Relaxed crystal structures

Li2In3 (P4/m), relaxed in r2SCAN:
{"group": "P4/m", "cell": {"a": 6.994, "c": 4.332}, "sites": [["Li", "4j", 0.2013, 0.389, 0], ["In", "1a", 0, 0, 0], ["In", "1d", 0.5, 0.5, 0.5], ["In", "4k", 0.3096, 0.1055, 0.5]]}

Li2In3 (R-3m), relaxed in r2SCAN:
{"group": "R-3m", "cell": {"a": 4.996, "c": 15.332}, "sites": [["Li", "6c", 0, 0, 0.2021], ["In", "3a", 0, 0, 0], ["In", "6c", 0, 0, 0.4043]]}

Li2In3 (I41/amd), relaxed in r2SCAN:
{"group": "I4_1/amd", "origin": 1, "cell": {"a": 4.761, "c": 20.178}, "sites": [["In", "4a", 0, 0, 0], ["In", "8e", 0, 0, 0.3304], ["Li", "8e", 0, 0, 0.1713]]}

Li2In3 (C2/m), relaxed in r2SCAN:
{"group": "I2/m", "cell": {"a": 7.08, "b": 4.372, "c": 6.906, "beta": 93.24}, "sites": [["In", "2a", 0, 0, 0], ["Li", "4i", 0.2116, 0, 0.399], ["In", "4i", 0.4068, 0, 0.8015]]}

Li2In3 (P4/mmm), relaxed in r2SCAN:
{"group": "P4/mmm", "cell": {"a": 4.438, "c": 21.318}, "sites": [["Li", "1a", 0, 0, 0], ["Li", "1c", 0.5, 0.5, 0], ["Li", "2g", 0, 0, 0.1898], ["Li", "2h", 0.5, 0.5, 0.188], ["Li", "2g", 0, 0, 0.3923], ["In", "2h", 0.5, 0.5, 0.3903], ["In", "4i", 0, 0.5, 0.0936], ["In", "4i", 0, 0.5, 0.2852], ["In", "2e", 0, 0.5, 0.5]]}

Li2In3 (P4/mmm), relaxed in PBEsol:
{"group": "P4/mmm", "cell": {"a": 4.522, "c": 19.919}, "sites": [["Li", "1a", 0, 0, 0], ["Li", "1c", 0.5, 0.5, 0], ["Li", "2g", 0, 0, 0.1842], ["Li", "2h", 0.5, 0.5, 0.1827], ["Li", "2g", 0, 0, 0.3883], ["In", "2h", 0.5, 0.5, 0.3869], ["In", "4i", 0, 0.5, 0.0906], ["In", "4i", 0, 0.5, 0.2787], ["In", "2e", 0, 0.5, 0.5]]}

Li2In3 (Cmmm), relaxed in r2SCAN:
{"group": "Cmmm", "cell": {"a": 21.953, "b": 4.457, "c": 4.347}, "sites": [["In", "2a", 0, 0, 0], ["Li", "4g", 0.2037, 0, 0], ["Li", "4g", 0.3993, 0, 0], ["In", "2c", 0.5, 0, 0.5], ["In", "4h", 0.1055, 0, 0.5], ["In", "4h", 0.2997, 0, 0.5]]}

Li2In3 (P4/mmm), relaxed in r2SCAN:
{"group": "P4/mmm", "cell": {"a": 4.375, "c": 21.992}, "sites": [["Li", "1a", 0, 0, 0], ["Li", "1c", 0.5, 0.5, 0], ["Li", "2g", 0, 0, 0.202], ["In", "2h", 0.5, 0.5, 0.2018], ["Li", "2g", 0, 0, 0.4032], ["Li", "2h", 0.5, 0.5, 0.4051], ["In", "4i", 0, 0.5, 0.0959], ["In", "4i", 0, 0.5, 0.308], ["In", "2e", 0, 0.5, 0.5]]}

Li2In3 (P4/nmm), relaxed in r2SCAN:
{"group": "P4/nmm", "origin": 1, "cell": {"a": 4.381, "c": 21.909}, "sites": [["Li", "2c", 0, 0.5, 0.9983], ["Li", "2c", 0, 0.5, 0.7976], ["In", "2c", 0, 0.5, 0.2018], ["Li", "2c", 0, 0.5, 0.4053], ["Li", "2c", 0, 0.5, 0.5964], ["In", "4f", 0, 0, 0.096], ["In", "4f", 0, 0, 0.308], ["In", "2b", 0, 0, 0.5]]}

Li2In3 (P4/mmm), relaxed in r2SCAN:
{"group": "P4/mmm", "cell": {"a": 3.235, "c": 19.879}, "sites": [["In", "1a", 0, 0, 0], ["In", "2h", 0.5, 0.5, 0.1252], ["Li", "2g", 0, 0, 0.2245], ["In", "2h", 0.5, 0.5, 0.3195], ["Li", "2g", 0, 0, 0.4112], ["In", "1d", 0.5, 0.5, 0.5]]}

Li2In3 (P-3m1), relaxed in r2SCAN:
{"group": "P-3m1", "cell": {"a": 4.656, "c": 5.658}, "sites": [["Li", "2d", "1/3", "2/3", 0.1429], ["In", "1a", 0, 0, 0], ["In", "2d", "1/3", "2/3", 0.6417]]}

Li2In3 (I4/mmm), relaxed in r2SCAN:
{"group": "I4/mmm", "cell": {"a": 4.452, "c": 42.304}, "sites": [["Li", "2a", 0, 0, 0], ["Li", "2b", 0, 0, 0.5], ["Li", "4e", 0, 0, 0.0941], ["Li", "4e", 0, 0, 0.4066], ["Li", "4e", 0, 0, 0.1949], ["In", "4e", 0, 0, 0.3053], ["In", "8g", 0, 0.5, 0.0467], ["In", "8g", 0, 0.5, 0.1412], ["In", "4d", 0, 0.5, 0.25]]}
